Relaxed structures: Fd-3m Bi2Ru2O7(111) on Fm-3m Cu(110)

2 cells of Bi2Ru2O7(111) on 10 of Cu(110), with [10-1] along [001]; the film is strained by +0.4% and −1.7% in the plane and +1.1% along its normal. The learned potential PET-MAD placed the film on the substrate, for up to three pairs of terminations. DFT then relaxed up to 6 Å on each side of the interface, with the rest of the substrate held and the rest of the film rigid, and the same atoms of each slab alone.

The interface (16 Bi, 100 Cu, 56 O and 16 Ru atoms), relaxed in r2SCAN+rVV10:
188
Lattice="0 7.1388 0 -12.6197 0 0 0 0 38.4" pbc="T T F"
Cu -11.354 1.783 7.593
Cu -8.83 1.783 7.593
Cu -6.306 1.783 7.593
Cu -3.782 1.783 7.593
Cu -1.258 1.783 7.593
Cu -11.354 5.352 7.593
Cu -8.83 5.352 7.593
Cu -6.306 5.352 7.593
Cu -3.782 5.352 7.593
Cu -1.258 5.352 7.593
Cu -12.616 3.568 8.729
Cu -10.092 3.568 8.729
Cu -7.568 3.568 8.729
Cu -5.044 3.568 8.729
Cu -2.52 3.568 8.729
Cu -12.616 7.137 8.729
Cu -10.092 7.137 8.729
Cu -7.568 7.137 8.729
Cu -5.044 7.137 8.729
Cu -2.52 7.137 8.729
Cu -11.353 1.785 10.026
Cu -8.829 1.785 10.026
Cu -6.305 1.785 10.026
Cu -3.781 1.785 10.026
Cu -1.257 1.785 10.026
Cu -11.353 5.354 10.026
Cu -8.829 5.354 10.026
Cu -6.305 5.354 10.026
Cu -3.781 5.354 10.026
Cu -1.257 5.354 10.026
Cu -12.618 0 11.261
Cu -10.094 0 11.261
Cu -7.57 0 11.261
Cu -5.046 0 11.261
Cu -2.523 0 11.261
Cu -12.618 3.569 11.261
Cu -10.094 3.569 11.261
Cu -7.57 3.569 11.261
Cu -5.046 3.569 11.261
Cu -2.523 3.569 11.261
Cu -11.358 1.785 12.499
Cu -8.834 1.785 12.499
Cu -6.31 1.785 12.499
Cu -3.786 1.785 12.499
Cu -1.262 1.785 12.499
Cu -11.358 5.354 12.499
Cu -8.834 5.354 12.499
Cu -6.31 5.354 12.499
Cu -3.786 5.354 12.499
Cu -1.262 5.354 12.499
Cu -10.096 0 13.77
Cu -7.567 0.009 13.767
Cu -5.043 0.007 13.778
Cu -0.006 0 13.779
Cu -12.617 3.575 13.78
Cu -10.099 3.561 13.757
Cu -7.571 3.564 13.767
Cu -5.047 3.57 13.777
Cu -2.524 3.568 13.778
Cu -2.529 7.131 13.782
Cu -11.368 1.767 15.022
Cu -8.84 1.781 15.022
Cu -6.299 1.786 15.028
Cu -3.776 1.795 15.036
Cu -1.265 1.785 15.021
Cu -3.785 5.349 15.035
Cu -1.262 5.348 15.04
Cu -11.365 5.36 15.024
Cu -8.836 5.36 14.985
Cu -6.304 5.356 15.007
Cu -10.101 3.569 16.245
Cu -10.097 0 16.313
Cu -7.563 0.016 16.29
Cu -5.034 0.006 16.315
Cu -2.528 0.006 16.308
Cu -12.613 3.546 16.311
Cu -7.577 3.556 16.289
Cu -5.042 3.563 16.318
Cu -2.518 3.577 16.328
Cu -0.013 7.124 16.323
Cu -8.807 5.357 17.437
Cu -8.813 1.747 17.544
Cu -11.311 1.757 17.526
Cu -6.32 1.821 17.547
Cu -1.26 1.772 17.518
Cu -11.369 5.368 17.538
Cu -6.306 5.368 17.467
Cu -3.826 1.787 17.568
Cu -3.784 5.339 17.554
Cu -1.252 5.342 17.57
Cu -10.092 3.575 18.63
Cu -12.595 3.573 18.74
Cu -2.528 7.104 18.731
Cu -5.069 0.013 18.785
Cu -12.543 0.103 18.795
Cu -2.563 3.457 18.79
Cu -7.578 3.685 18.771
Cu -5.122 3.686 18.811
Cu -9.966 6.958 18.818
Cu -7.53 7.119 18.774
O -8.97 2.999 20.097
O -6.316 0.354 20.288
O -6.313 4.348 20.375
O -2.522 2.596 20.508
O -9.023 6.128 20.464
O -2.685 6.266 20.478
O -12.43 0.932 20.551
O -12.479 4.05 20.55
Ru -7.109 6.051 21.435
Bi -7.132 2.531 21.541
Ru -0.757 2.54 21.487
Bi -10.08 4.42 21.537
Bi -3.774 0.804 21.564
Bi -10.294 0.961 21.571
Bi -3.881 4.426 21.575
Bi -0.761 6.068 21.582
O -5.041 2.645 22.26
O -11.168 6.276 22.273
O -1.671 1.074 22.491
O -1.647 3.965 22.52
O -7.947 4.556 22.482
O -5.372 6.069 22.452
O -7.908 0.246 22.564
O -11.727 2.45 22.576
O -3.719 0.427 23.916
O -3.719 4.617 23.922
O -10.029 1.045 23.951
O -7.424 2.501 23.968
O -10.026 3.992 23.998
O -1.115 6.096 23.979
Ru -8.083 0.711 24.446
Ru -1.8 0.739 24.465
Ru -11.284 2.537 24.499
Bi -5.05 2.554 24.485
Ru -8.113 4.289 24.473
Ru -1.786 4.31 24.463
Ru -4.974 6.095 24.456
Bi -11.311 6.16 24.497
O -6.22 0.37 24.916
O -12.52 1.074 24.922
O -12.552 3.938 24.915
O -6.219 4.651 24.875
O -2.49 2.527 24.974
O -8.805 6.084 24.984
O -1.997 0.438 26.424
O -8.308 1.052 26.419
O -10.834 2.534 26.407
O -8.306 4.008 26.424
O -1.998 4.622 26.419
O -4.524 6.103 26.407
O -4.997 2.526 26.836
O -11.307 6.095 26.836
Bi -2.777 2.531 27.245
Bi -9.087 6.101 27.245
Ru -9.16 2.527 27.447
Ru -2.85 6.097 27.447
Bi -5.992 0.694 27.559
Bi -12.32 0.775 27.598
Bi -12.302 4.264 27.559
Bi -6.01 4.344 27.598
O -3.731 0.436 28.444
O -10.035 1.048 28.443
O -7.387 2.531 28.395
O -10.041 4.005 28.444
O -3.725 4.617 28.443
O -1.077 6.101 28.395
O -0.944 2.523 28.676
O -7.253 6.092 28.676
O -12.095 0.398 29.916
O -5.789 1.079 29.935
O -5.785 3.968 29.916
O -12.099 4.649 29.935
Ru -3.883 0.659 30.349
Ru -10.191 0.822 30.346
Ru -7.078 2.525 30.3
Ru -10.192 4.229 30.349
Ru -3.881 4.391 30.346
Ru -0.768 6.094 30.3
O -3.276 2.525 30.451
O -9.586 6.094 30.451
O -1.979 0.391 30.768
O -8.288 1.084 30.771
Bi -1.034 2.538 30.757
O -8.289 3.96 30.768
O -1.978 4.653 30.771
Bi -7.344 6.108 30.757
O -10.736 2.524 30.877
O -4.426 6.093 30.877

The strained slab of Fd-3m Bi2Ru2O7(111) alone (16 Bi, 56 O and 16 Ru atoms), relaxed in r2SCAN+rVV10:
88
Lattice="0 7.1388 0 -12.6197 0 0 0 0 24" pbc="T T F"
O -6.385 0.261 6.717
O -0.081 1.199 6.719
O -2.473 2.699 6.917
O -8.777 5.902 6.916
O -9.216 2.684 7.064
O -12.572 4.122 7.084
O -6.254 4.475 7.09
O -2.909 5.916 7.06
Bi -4.333 0.522 7.299
Bi -10.649 0.946 7.309
Bi -7.195 2.586 7.917
Ru -0.849 2.585 7.856
Ru -7.149 6.015 7.857
Bi -0.885 6.009 7.914
Bi -3.832 4.22 8.01
Bi -10.133 4.389 8.006
O -4.943 2.16 8.647
O -11.258 6.439 8.649
O -11.563 2.382 8.815
O -5.244 6.222 8.81
O -1.66 4.069 8.931
O -7.974 4.53 8.928
O -7.797 0.129 9.076
O -1.496 1.33 9.075
O -7.426 2.486 10.336
O -1.118 6.114 10.339
O -9.976 3.919 10.397
O -3.667 4.684 10.396
O -3.704 0.445 10.571
O -10.01 1.017 10.565
Ru -8.082 0.685 10.842
Ru -1.771 0.776 10.843
Bi -4.975 2.328 10.799
Bi -11.291 6.275 10.801
Ru -11.243 2.498 10.864
Ru -8.094 4.269 10.875
Ru -1.786 4.332 10.875
Ru -4.936 6.102 10.864
O -12.58 3.843 11.175
O -6.277 4.77 11.151
O -6.17 0.439 11.382
O -12.481 1.027 11.367
O -2.481 2.548 11.396
O -8.792 6.053 11.398
O -1.996 0.424 12.816
O -8.307 1.039 12.811
O -10.832 2.52 12.799
O -8.305 3.994 12.816
O -1.997 4.608 12.811
O -4.523 6.089 12.799
O -4.996 2.512 13.228
O -11.306 6.081 13.228
Bi -2.776 2.517 13.637
Bi -9.086 6.087 13.637
Ru -9.159 2.514 13.839
Ru -2.849 6.083 13.839
Bi -5.991 0.681 13.951
Bi -12.319 0.761 13.99
Bi -12.301 4.25 13.951
Bi -6.009 4.33 13.99
O -3.73 0.422 14.835
O -10.034 1.034 14.835
O -7.386 2.518 14.787
O -10.04 3.991 14.835
O -3.724 4.603 14.835
O -1.076 6.087 14.787
O -0.943 2.509 15.068
O -7.252 6.079 15.068
O -12.094 0.385 16.307
O -5.788 1.066 16.327
O -5.784 3.954 16.307
O -12.098 4.635 16.327
Ru -3.881 0.646 16.741
Ru -10.19 0.808 16.738
Ru -7.077 2.511 16.692
Ru -10.191 4.215 16.741
Ru -3.88 4.377 16.738
Ru -0.767 6.08 16.692
O -3.275 2.511 16.843
O -9.585 6.081 16.843
Bi -1.033 2.525 17.149
Bi -7.343 6.094 17.149
O -1.978 0.377 17.16
O -8.287 1.07 17.163
O -8.288 3.947 17.16
O -1.977 4.639 17.163
O -10.735 2.51 17.269
O -4.425 6.08 17.269

The interface (16 Bi, 100 Cu, 56 O and 16 Ru atoms), relaxed in r2SCAN+rVV10:
188
Lattice="0 7.1388 0 -12.6197 0 0 0 0 38.4" pbc="T T F"
Cu -11.354 1.783 7.55
Cu -8.83 1.783 7.55
Cu -6.306 1.783 7.55
Cu -3.782 1.783 7.55
Cu -1.258 1.783 7.55
Cu -11.354 5.352 7.55
Cu -8.83 5.352 7.55
Cu -6.306 5.352 7.55
Cu -3.782 5.352 7.55
Cu -1.258 5.352 7.55
Cu -12.616 3.568 8.685
Cu -10.092 3.568 8.685
Cu -7.568 3.568 8.685
Cu -5.044 3.568 8.685
Cu -2.52 3.568 8.685
Cu -12.616 7.137 8.685
Cu -10.092 7.137 8.685
Cu -7.568 7.137 8.685
Cu -5.044 7.137 8.685
Cu -2.52 7.137 8.685
Cu -11.353 1.785 9.982
Cu -8.829 1.785 9.982
Cu -6.305 1.785 9.982
Cu -3.781 1.785 9.982
Cu -1.257 1.785 9.982
Cu -11.353 5.354 9.982
Cu -8.829 5.354 9.982
Cu -6.305 5.354 9.982
Cu -3.781 5.354 9.982
Cu -1.257 5.354 9.982
Cu -12.618 0 11.217
Cu -10.094 0 11.217
Cu -7.57 0 11.217
Cu -5.046 0 11.217
Cu -2.523 0 11.217
Cu -12.618 3.569 11.217
Cu -10.094 3.569 11.217
Cu -7.57 3.569 11.217
Cu -5.046 3.569 11.217
Cu -2.523 3.569 11.217
Cu -11.358 1.785 12.456
Cu -8.834 1.785 12.456
Cu -6.31 1.785 12.456
Cu -3.786 1.785 12.456
Cu -1.262 1.785 12.456
Cu -11.358 5.354 12.456
Cu -8.834 5.354 12.456
Cu -6.31 5.354 12.456
Cu -3.786 5.354 12.456
Cu -1.262 5.354 12.456
Cu -10.114 0.007 13.745
Cu -7.584 0.006 13.707
Cu -10.115 3.565 13.739
Cu -7.586 3.566 13.72
Cu -5.044 3.575 13.699
Cu -2.512 3.569 13.733
Cu -0.001 3.568 13.746
Cu -5.045 7.136 13.703
Cu -2.51 7.131 13.736
Cu -0.007 7.136 13.752
Cu -11.378 1.781 15.03
Cu -8.861 1.792 14.993
Cu -6.318 1.785 14.953
Cu -3.777 1.78 14.952
Cu -1.26 1.777 15.01
Cu -1.252 5.336 15.031
Cu -11.371 5.358 15.019
Cu -8.858 5.36 14.957
Cu -6.33 5.354 14.955
Cu -3.773 5.362 14.968
Cu -7.592 0.023 16.201
Cu -5.051 -0.001 16.195
Cu -7.591 3.574 16.244
Cu -5.056 3.574 16.164
Cu -10.117 0.011 16.308
Cu -10.126 3.575 16.282
Cu -2.535 3.567 16.276
Cu -0.005 3.553 16.324
Cu -2.51 7.12 16.289
Cu -0.015 7.12 16.32
Cu -3.802 1.746 17.425
Cu -6.364 1.824 17.45
Cu -8.796 5.357 17.418
Cu -1.258 1.795 17.538
Cu -3.835 5.325 17.498
Cu -6.296 5.412 17.457
Cu -11.356 1.746 17.608
Cu -8.852 1.814 17.555
Cu -11.412 5.344 17.576
Cu -1.323 5.312 17.622
Cu -5.053 3.468 18.54
Cu -5.145 0.124 18.643
Cu -7.543 0.101 18.653
Cu -10.067 3.613 18.715
Cu -7.487 3.709 18.711
Cu -2.67 7.096 18.738
Cu -2.584 3.44 18.768
Cu -9.989 6.912 18.779
Cu -0.138 7.13 18.792
Cu -0.034 3.65 18.878
O -0.635 1.019 20.531
O -3.163 2.439 20.481
O -7.109 4.564 20.495
O -9.579 5.993 20.531
O -9.62 3.17 20.57
O -3.257 6.751 20.558
Bi -10.892 1.303 20.83
Bi -4.603 4.9 20.771
Ru -4.513 1.16 20.971
Ru -1.369 2.823 21
Ru -7.762 6.354 20.989
Ru -7.684 2.747 21.083
Ru -10.877 4.69 21.053
Ru -1.345 6.37 21.079
O -5.76 6.711 21.415
O -8.451 1.016 21.543
O -5.858 2.398 21.501
O -12.052 3.14 21.545
O -2.122 4.616 21.509
O -12.16 5.976 21.588
O -4.138 1.065 22.924
O -7.86 3.189 22.947
O -4.578 4.596 22.892
O -10.871 1.023 22.961
O -1.53 2.545 22.97
O -10.448 4.646 22.968
O -7.822 6.114 22.974
O -1.529 6.77 22.957
Bi -8.767 0.983 23.905
Ru -2.431 1.059 23.923
Ru -8.724 4.626 23.928
Bi -2.462 4.554 23.86
Bi -11.874 2.823 24.019
Bi -5.579 2.853 23.971
Bi -11.901 6.417 23.973
Bi -5.551 6.403 23.986
O -6.676 1.04 24.641
O -0.395 4.604 24.637
O -3.294 2.555 24.934
O -0.729 1.067 24.98
O -9.592 3.222 24.988
O -7.014 4.621 24.966
O -9.568 6.118 24.954
O -3.293 6.797 24.983
O -11.675 2.49 26.403
O -5.371 3.203 26.4
O -5.365 6.059 26.403
O -11.681 6.772 26.4
O -9.1 1.069 26.474
O -2.791 4.639 26.474
Ru -0.309 1.067 26.907
Ru -3.494 2.842 26.92
Ru -9.799 2.869 26.901
Ru -6.619 4.637 26.907
Ru -9.804 6.412 26.92
Ru -3.489 6.439 26.901
Bi -6.83 1.112 26.985
Bi -0.52 4.682 26.985
O -7.886 3.176 27.345
O -1.577 6.746 27.345
O -4.052 1.066 27.358
O -1.572 2.532 27.415
O -10.362 4.635 27.358
O -7.882 6.101 27.415
O -12.486 1.116 28.793
O -9.955 2.485 28.846
O -3.763 3.195 28.816
O -6.176 4.686 28.793
O -3.645 6.055 28.846
O -10.073 6.764 28.816
O -6.761 1.051 29.176
O -0.451 4.62 29.176
Bi -4.528 1.281 29.898
Bi -1.217 2.644 29.918
Bi -10.838 4.85 29.898
Bi -7.527 6.213 29.918
Ru -10.907 1.03 29.974
Ru -4.598 4.6 29.974
Bi -8.07 2.706 30.054
Bi -1.76 6.275 30.054
O -2.586 1.061 30.836
O -11.766 2.52 30.817
O -8.896 4.63 30.836
O -5.456 6.09 30.817
O -9.203 1.071 30.894
O -5.33 3.145 30.891
O -2.893 4.64 30.894
O -11.64 6.714 30.891

The strained slab of Fd-3m Bi2Ru2O7(111) alone (16 Bi, 56 O and 16 Ru atoms), relaxed in r2SCAN+rVV10:
88
Lattice="0 7.1388 0 -12.6197 0 0 0 0 24" pbc="T T F"
O -0.778 1.046 6.824
O -7.088 4.615 6.824
O -3.256 2.437 6.922
O -9.562 3.236 6.921
O -9.567 6.008 6.922
O -3.254 6.804 6.921
Bi -11.134 1.046 7.022
Bi -4.824 4.617 7.022
Ru -4.482 1.048 7.357
Ru -1.46 2.8 7.378
Ru -7.771 2.868 7.38
Ru -10.792 4.617 7.358
Ru -7.771 6.369 7.378
Ru -1.462 6.437 7.38
O -12.119 3.127 7.548
O -5.809 6.696 7.548
O -5.801 2.548 7.58
O -12.111 6.118 7.581
O -8.27 1.05 7.843
O -1.96 4.619 7.843
O -10.867 1.06 9.097
O -4.558 4.629 9.097
O -4.214 1.046 9.241
O -10.524 4.616 9.241
O -1.597 2.518 9.253
O -7.9 3.161 9.252
O -7.907 6.087 9.253
O -1.591 6.731 9.251
Bi -8.785 1.038 10.126
Bi -2.475 4.607 10.126
Ru -2.48 1.049 10.22
Ru -8.789 4.618 10.22
Bi -5.577 2.87 10.327
Bi -11.887 6.439 10.327
Bi -11.883 2.806 10.351
Bi -5.573 6.375 10.351
O -6.693 1.055 10.913
O -0.383 4.624 10.913
O -3.356 2.526 11.242
O -9.691 3.163 11.241
O -9.666 6.095 11.242
O -3.382 6.732 11.241
O -0.744 1.042 11.261
O -7.054 4.612 11.261
O -11.723 2.474 12.698
O -5.42 3.187 12.695
O -5.413 6.043 12.698
O -11.729 6.756 12.695
O -9.149 1.054 12.77
O -2.839 4.623 12.77
Ru -0.358 1.052 13.202
Ru -3.542 2.826 13.215
Ru -9.847 2.854 13.196
Ru -6.667 4.621 13.202
Ru -9.852 6.396 13.215
Ru -3.537 6.423 13.196
Bi -6.878 1.097 13.28
Bi -0.569 4.666 13.28
O -7.935 3.161 13.64
O -1.625 6.73 13.64
O -4.1 1.05 13.653
O -1.62 2.516 13.71
O -10.41 4.619 13.653
O -7.93 6.086 13.71
O -12.534 1.1 15.088
O -10.003 2.47 15.142
O -3.812 3.179 15.111
O -6.224 4.67 15.088
O -3.693 6.039 15.142
O -10.121 6.748 15.111
O -6.809 1.035 15.472
O -0.499 4.604 15.472
Bi -4.576 1.265 16.193
Bi -1.265 2.628 16.213
Bi -10.886 4.834 16.193
Bi -7.575 6.197 16.213
Ru -10.956 1.015 16.269
Bi -8.118 2.69 16.349
Ru -4.646 4.584 16.269
Bi -1.809 6.259 16.349
O -2.634 1.045 17.131
O -11.814 2.505 17.112
O -8.944 4.615 17.131
O -5.504 6.074 17.112
O -9.251 1.055 17.189
O -5.378 3.129 17.186
O -2.942 4.624 17.189
O -11.688 6.698 17.186
